Relaxed structures: Fm-3m Co2FeGa(100) on C2/m CuAl(001)

3 cells of Co2FeGa(100) on 2 of CuAl(001), with [011] along [010]; the film is strained by +1.6% and −0.5% in the plane and −0.6% along its normal. The learned potential PET-MAD placed the film on the substrate, for up to three pairs of terminations. DFT then relaxed up to 6 Å on each side of the interface, with the rest of the substrate held and the rest of the film rigid, and the same atoms of each slab alone.

The interface (30 Al, 30 Co, 30 Cu, 15 Fe and 15 Ga atoms), relaxed in r2SCAN+rVV10:
120
Lattice="4.0622 0 0 0 11.932 0 0 0 43.2" pbc="T T F"
Cu 4.061 2.421 6.874
Cu 2.027 4.031 6.922
Cu 2.03 8.387 6.874
Cu 4.058 9.997 6.922
Al 4.059 0.181 8
Al 2.028 6.147 8
Al 2.029 2.011 8.072
Al 4.06 7.977 8.072
Al 4.056 4.26 8.41
Al 2.025 10.226 8.41
Cu 2.03 0.346 9.74
Cu 4.06 1.959 9.737
Cu 4.061 6.312 9.74
Cu 2.029 7.925 9.737
Al 2.03 2.704 11.014
Cu 4.059 4.131 11.003
Al 2.031 5.558 10.961
Al 4.061 8.67 11.014
Cu 2.028 10.097 11.003
Al 4.062 11.524 10.961
Cu 2.031 0.349 12.268
Cu 0 1.987 12.335
Cu 0 6.315 12.268
Cu 2.031 7.953 12.335
Al 0 4.069 13.579
Al 2.031 10.035 13.579
Al 0 0.113 13.795
Al 2.031 6.079 13.795
Al 2.031 2.123 14.01
Al 0 8.088 14.01
Cu 2.031 4.204 15.254
Cu 0 5.842 15.322
Cu 0 10.17 15.254
Cu 2.031 11.808 15.322
Al 0 0.62 16.625
Cu 2.031 2.064 16.6
Al 0 3.508 16.574
Al 2.031 6.586 16.625
Cu 0 8.03 16.6
Al 2.031 9.474 16.574
Cu 2.032 4.231 17.887
Cu 0 5.872 17.918
Cu 0 10.197 17.89
Cu 2.031 11.838 17.916
Al 2.032 1.967 19.198
Al 0.001 7.93 19.205
Al 0.001 4.027 19.425
Al 2.032 9.988 19.413
Al 0.001 0.047 19.606
Al 2.032 6.014 19.596
Cu 0.002 2.093 20.837
Cu 2.033 8.061 20.843
Cu 0.002 9.78 20.844
Cu 2.033 3.811 20.857
Cu 2.033 5.932 22.174
Cu 0.002 11.896 22.201
Al 2.033 1.754 22.288
Al 0.002 4.104 22.34
Al 0.002 7.757 22.318
Al 2.033 10.102 22.31
Co 0.002 1.958 23.653
Co 2.034 3.962 23.677
Co 2.034 7.909 23.654
Co 0.002 9.911 23.673
Co 0.003 5.935 23.809
Co 2.034 11.897 23.808
Ga 2.034 1.974 25.11
Fe 0.003 3.91 25.094
Ga 2.034 5.937 25.118
Fe 0.003 7.956 25.091
Ga 2.034 9.89 25.115
Fe 0.003 11.901 25.093
Co 0.003 1.952 26.502
Co 2.034 3.936 26.507
Co 0.003 5.933 26.492
Co 2.034 7.93 26.505
Co 0.003 9.915 26.504
Co 2.034 11.901 26.515
Fe 2.034 1.952 27.911
Ga 0.003 3.947 27.911
Fe 2.034 5.933 27.91
Ga 0.003 7.919 27.911
Fe 2.034 9.916 27.911
Ga 0.003 11.901 27.913
Co 0.003 1.956 29.313
Co 2.034 3.945 29.313
Co 0.003 5.934 29.313
Co 2.034 7.922 29.313
Co 0.003 9.911 29.313
Co 2.034 11.9 29.313
Ga 2.034 1.956 30.718
Fe 0.003 3.945 30.718
Ga 2.034 5.934 30.718
Fe 0.003 7.922 30.718
Ga 2.034 9.911 30.718
Fe 0.003 11.9 30.718
Co 0.003 1.956 32.122
Co 2.034 3.945 32.122
Co 0.003 5.934 32.122
Co 2.034 7.922 32.122
Co 0.003 9.911 32.122
Co 2.034 11.9 32.122
Fe 2.034 1.956 33.526
Ga 0.003 3.945 33.526
Fe 2.034 5.934 33.526
Ga 0.003 7.922 33.526
Fe 2.034 9.911 33.526
Ga 0.003 11.9 33.526
Co 0.003 1.956 34.931
Co 2.034 3.945 34.931
Co 0.003 5.934 34.931
Co 2.034 7.922 34.931
Co 0.003 9.911 34.931
Co 2.034 11.9 34.931
Ga 2.034 1.956 36.336
Fe 0.003 3.945 36.336
Ga 2.034 5.934 36.336
Fe 0.003 7.922 36.336
Ga 2.034 9.911 36.336
Fe 0.003 11.9 36.336

The strained slab of Fm-3m Co2FeGa(100) alone (30 Co, 15 Fe and 15 Ga atoms), relaxed in r2SCAN+rVV10:
60
Lattice="4.0622 0 0 0 11.932 0 0 0 25.92" pbc="T T F"
Co 0.004 1.956 6.529
Co 2.036 3.945 6.523
Co 0.004 5.934 6.529
Co 2.036 7.922 6.523
Co 0.004 9.911 6.529
Co 2.036 11.9 6.523
Ga 2.035 1.956 7.997
Ga 2.035 5.934 7.997
Ga 2.035 9.911 7.997
Fe 0.004 3.945 8.077
Fe 0.004 7.922 8.077
Fe 0.004 11.9 8.077
Co 0.004 1.956 9.434
Co 2.036 3.945 9.435
Co 0.004 5.934 9.434
Co 2.036 7.922 9.435
Co 0.004 9.911 9.434
Co 2.036 11.9 9.435
Fe 2.036 1.956 10.851
Ga 0.004 3.945 10.867
Fe 2.036 5.934 10.851
Ga 0.004 7.922 10.867
Fe 2.036 9.911 10.851
Ga 0.004 11.9 10.867
Co 0.004 1.956 12.258
Co 2.036 3.945 12.258
Co 0.004 5.934 12.258
Co 2.036 7.922 12.258
Co 0.004 9.911 12.258
Co 2.036 11.9 12.258
Ga 2.036 1.956 13.662
Fe 0.004 3.945 13.662
Ga 2.036 5.934 13.662
Fe 0.004 7.922 13.662
Ga 2.036 9.911 13.662
Fe 0.004 11.9 13.662
Co 0.004 1.956 15.067
Co 2.036 3.945 15.067
Co 0.004 5.934 15.067
Co 2.036 7.922 15.067
Co 0.004 9.911 15.067
Co 2.036 11.9 15.067
Fe 2.036 1.956 16.471
Ga 0.004 3.945 16.471
Fe 2.036 5.934 16.471
Ga 0.004 7.922 16.471
Fe 2.036 9.911 16.471
Ga 0.004 11.9 16.471
Co 0.004 1.956 17.876
Co 2.036 3.945 17.876
Co 0.004 5.934 17.876
Co 2.036 7.922 17.876
Co 0.004 9.911 17.876
Co 2.036 11.9 17.876
Ga 2.036 1.956 19.28
Fe 0.004 3.945 19.28
Ga 2.036 5.934 19.28
Fe 0.004 7.922 19.28
Ga 2.036 9.911 19.28
Fe 0.004 11.9 19.28

The interface (30 Al, 30 Co, 30 Cu, 15 Fe and 15 Ga atoms), relaxed in r2SCAN+rVV10:
120
Lattice="4.0622 0 0 0 11.932 0 0 0 43.2" pbc="T T F"
Cu 4.055 0.29 7.005
Al 2.024 1.685 6.999
Cu 2.024 6.256 7.005
Al 4.056 7.652 6.999
Al 4.056 4.882 7.145
Al 2.025 10.848 7.145
Cu 4.058 2.494 8.15
Cu 2.026 4.038 8.196
Cu 2.026 8.46 8.15
Cu 4.057 10.004 8.196
Al 0 0.186 9.492
Al 2.031 6.152 9.492
Al 2.03 2.207 9.737
Al 4.061 8.173 9.737
Al 4.058 4.18 9.983
Al 2.027 10.146 9.983
Cu 2.03 0.324 11.198
Cu 4.061 1.933 11.231
Cu 4.061 6.29 11.198
Cu 2.03 7.899 11.231
Al 2.031 2.684 12.538
Cu 0 4.128 12.513
Al 2.031 5.571 12.487
Al 0 8.65 12.538
Cu 2.031 10.094 12.513
Al 0 11.537 12.487
Cu 2.031 0.349 13.791
Cu 0 6.315 13.791
Cu 0 1.987 13.858
Cu 2.031 7.953 13.858
Al 0 4.069 15.102
Al 2.031 10.035 15.102
Al 0 0.113 15.318
Al 2.031 6.079 15.318
Al 2.031 2.123 15.533
Al 0 8.088 15.533
Cu 2.031 4.204 16.777
Cu 0 5.842 16.845
Cu 0 10.17 16.777
Cu 2.031 11.808 16.845
Cu 2.031 2.057 18.112
Al 0.001 3.504 18.099
Cu 0 8.028 18.104
Al 2.03 9.477 18.114
Al 4.061 0.616 18.163
Al 2.031 6.59 18.165
Cu 2.033 4.211 19.414
Cu 0.002 5.861 19.412
Cu 4.06 10.184 19.425
Cu 2.028 11.831 19.424
Al 0.002 7.925 20.712
Al 2.029 1.939 20.754
Al 0.004 4.051 20.965
Al 2.026 10.067 21.019
Al 4.049 0.053 21.13
Al 2.034 6.014 21.108
Cu 2.038 3.827 22.295
Cu 2.037 8.051 22.299
Cu 4.056 9.761 22.345
Cu 4.06 2.102 22.35
Co 0.012 4.29 23.643
Co 0.012 7.594 23.635
Co 2.021 1.834 23.705
Co 2.027 5.923 23.661
Co 2.015 10.048 23.717
Co 0.147 11.875 23.674
Fe 0.007 1.96 25.08
Ga 2.041 3.897 25.101
Ga 2.04 7.96 25.096
Fe 0.001 9.877 25.082
Ga 2.08 11.908 25.184
Fe 0.008 5.94 25.271
Co 2.044 1.967 26.532
Co 0.007 3.936 26.521
Co 2.041 5.933 26.543
Co 0.007 7.931 26.534
Co 2.041 9.898 26.526
Co 0.03 11.895 26.516
Ga 0.013 1.952 27.942
Fe 2.041 3.939 27.943
Fe 2.041 7.927 27.945
Ga 0.011 9.915 27.944
Fe 2.048 11.897 27.945
Ga 0.011 5.93 27.971
Co 2.043 1.955 29.348
Co 0.012 3.944 29.348
Co 2.043 5.932 29.348
Co 0.012 7.921 29.348
Co 2.043 9.91 29.348
Co 0.012 11.898 29.348
Fe 0.012 1.955 30.752
Ga 2.043 3.944 30.752
Fe 0.012 5.932 30.752
Ga 2.043 7.921 30.752
Fe 0.012 9.91 30.752
Ga 2.043 11.898 30.752
Co 2.043 1.955 32.157
Co 0.012 3.944 32.157
Co 2.043 5.932 32.157
Co 0.012 7.921 32.157
Co 2.043 9.91 32.157
Co 0.012 11.898 32.157
Ga 0.012 1.955 33.561
Fe 2.043 3.944 33.561
Ga 0.012 5.932 33.561
Fe 2.043 7.921 33.561
Ga 0.012 9.91 33.561
Fe 2.043 11.898 33.561
Co 2.043 1.955 34.966
Co 0.012 3.944 34.966
Co 2.043 5.932 34.966
Co 0.012 7.921 34.966
Co 2.043 9.91 34.966
Co 0.012 11.898 34.966
Fe 0.012 1.955 36.37
Ga 2.043 3.944 36.37
Fe 0.012 5.932 36.37
Ga 2.043 7.921 36.37
Fe 0.012 9.91 36.37
Ga 2.043 11.898 36.37

The interface (30 Al, 30 Co, 30 Cu, 15 Fe and 15 Ga atoms), relaxed in r2SCAN+rVV10:
120
Lattice="4.0622 0 0 0 11.932 0 0 0 43.2" pbc="T T F"
Al 4.059 0.045 6.961
Al 2.025 2.29 6.97
Al 2.028 6.011 6.961
Al 4.056 8.256 6.97
Al 4.056 4.137 7.326
Al 2.025 10.103 7.326
Cu 2.03 0.354 8.525
Cu 4.061 6.32 8.525
Cu 4.059 1.963 8.562
Cu 2.028 7.929 8.562
Al 2.03 5.584 9.836
Al 4.061 11.55 9.836
Al 2.029 2.708 9.871
Cu 4.058 4.15 9.902
Al 4.06 8.674 9.871
Cu 2.027 10.116 9.902
Cu 2.029 0.366 11.161
Cu 4.06 1.979 11.185
Cu 4.06 6.332 11.161
Cu 2.029 7.945 11.185
Al 0 4.069 12.432
Al 2.031 10.035 12.432
Al 0 0.113 12.648
Al 2.031 6.079 12.648
Al 2.031 2.123 12.863
Al 0 8.088 12.863
Cu 2.031 4.204 14.107
Cu 0 10.17 14.107
Cu 0 5.842 14.175
Cu 2.031 11.808 14.175
Al 0 3.508 15.427
Al 2.031 9.474 15.427
Al 0 0.62 15.478
Cu 2.031 2.064 15.453
Al 2.031 6.586 15.478
Cu 0 8.03 15.453
Cu 2.031 4.252 16.731
Cu 0 10.218 16.731
Cu 0 5.889 16.798
Cu 2.031 11.855 16.798
Al 2.03 1.994 18.061
Al 0 7.963 18.052
Al 0 4.03 18.284
Al 2.031 10.008 18.29
Al 0 0.068 18.458
Al 2.031 6.031 18.461
Cu 4.061 2.139 19.73
Cu 2.03 8.106 19.717
Cu 2.031 3.767 19.766
Cu 4.061 9.735 19.762
Cu 2.031 5.944 20.992
Cu 4.06 11.91 20.988
Al 4.06 7.394 21.098
Al 2.028 1.423 21.154
Al 0.001 4.511 21.167
Al 2.03 10.487 21.17
Cu 4.058 2.152 22.32
Cu 2.034 3.784 22.338
Cu 2.028 8.121 22.294
Cu 4.061 9.719 22.341
Co 2.039 5.961 23.565
Co 0.003 11.891 23.573
Co 2.026 1.863 23.773
Co 0.006 4.125 23.777
Co 4.056 7.719 23.764
Co 2.03 10.037 23.763
Fe 0 1.988 25.11
Ga 2.034 3.94 25.148
Ga 2.026 7.949 25.142
Fe 4.061 9.882 25.12
Ga 2.032 11.908 25.216
Fe 0.007 5.931 25.275
Co 0.001 11.903 26.549
Co 2.033 1.968 26.564
Co 4.06 3.936 26.564
Co 2.038 5.942 26.561
Co 4.057 7.938 26.563
Co 2.031 9.908 26.564
Ga 0.002 1.953 27.978
Fe 2.031 3.945 27.981
Ga 0.004 5.937 27.998
Fe 2.03 7.931 27.981
Ga 0.001 9.921 27.978
Fe 2.032 11.903 27.976
Co 2.032 1.96 29.382
Co 0.001 3.949 29.382
Co 2.032 5.937 29.382
Co 0.001 7.926 29.382
Co 2.032 9.915 29.382
Co 0.001 11.903 29.382
Fe 0.001 1.96 30.786
Ga 2.032 3.949 30.786
Fe 0.001 5.937 30.786
Ga 2.032 7.926 30.786
Fe 0.001 9.915 30.786
Ga 2.032 11.903 30.786
Co 2.032 1.96 32.191
Co 0.001 3.949 32.191
Co 2.032 5.937 32.191
Co 0.001 7.926 32.191
Co 2.032 9.915 32.191
Co 0.001 11.903 32.191
Ga 0.001 1.96 33.595
Fe 2.032 3.949 33.595
Ga 0.001 5.937 33.595
Fe 2.032 7.926 33.595
Ga 0.001 9.915 33.595
Fe 2.032 11.903 33.595
Co 2.032 1.96 35
Co 0.001 3.949 35
Co 2.032 5.937 35
Co 0.001 7.926 35
Co 2.032 9.915 35
Co 0.001 11.903 35
Fe 0.001 1.96 36.404
Ga 2.032 3.949 36.404
Fe 0.001 5.937 36.404
Ga 2.032 7.926 36.404
Fe 0.001 9.915 36.404
Ga 2.032 11.903 36.404
